Sr4Sb2S (I4/mmm)

Sr4Sb2S was built from Sr4Sb2O (I4mm; itself a constructed crystal) by replacing O by S.

The geometry is from r2SCAN (VASP, 520 eV cutoff) under symmetry constraints. Values from the hybrid HSE06 (VASP), PBEsol (VASP) and the machine-learned potential SevenNet-l3i5 follow a separate relaxation.

Computing times, on virtual CPUs of a shared AMD EPYC server
Method | k-points | One run
r2SCAN (VASP) | 5×5×5 | 4.1 min on 1 CPU
PBEsol (VASP) | 5×5×5 | 68 s on 1 CPU
HSEsol (VASP) | 3×3×3 | 2 min on 16 CPUs
HSE06 (VASP) | 3×3×3 | 1.9 min on 16 CPUs
SevenNet-l3i5 | n/a | under 1 s on 1 CPU
One run is the wall time to compute the 7-atom cell from scratch, at fixed geometry with those k-points, plus any analysis of its bands, orbitals and charges, which differs between methods. Semilocal runs correct the energies, forces and stresses of HSEsol (VASP) and HSE06 (VASP) for a coarse k-mesh, and a single run's time leaves them out.

A machine-learned potential finds that this structure, once disturbed, distorts and gains at least 32 meV per atom. Spin-orbit coupling is left out of the properties listed below, though the crystal holds Sb. The formation energy's elemental references include the S8 molecule. The HSE06 k-mesh is coarse, which can put its gap about 0.05 eV off.

Property | r2SCAN | HSE06 | PBEsol | SevenNet-l3i5
Band gap (eV) | 1.22 | 1.45 | 0.77 | n/a
Formation energy (eV/atom) | −1.497 | −1.395 | −1.266 | −1.282
Volume per atom (Å³) | 37.07 | 36.88 | 35.81 | 36.89
Bulk modulus (GPa) | 36 | n/a | 36 | 33
Harmonic-mean electron mass (m_e) | 0.315 | n/a | 0.278 | n/a
Harmonic-mean hole mass (m_e) | 0.38 | 0.34 | 0.28 | n/a

In r2SCAN the gap is indirect; the valence edge is mainly Sb p; the conduction edge is mainly Sr d.

At 0 K, PBEsol finds a vibration that is very soft or unstable.

data_Sr4Sb2S
_symmetry_space_group_name_H-M 'I4/mmm'
_symmetry_Int_Tables_number 139
_cell_length_a 5.475
_cell_length_b 5.475
_cell_length_c 17.311
_cell_angle_alpha 90
_cell_angle_beta 90
_cell_angle_gamma 90
loop_
_atom_site_label
_atom_site_fract_x
_atom_site_fract_y
_atom_site_fract_z
S1 0 0 0.5
Sr1 0 0 0.3227
Sr2 0 0.5 0
Sb1 0 0 0.1333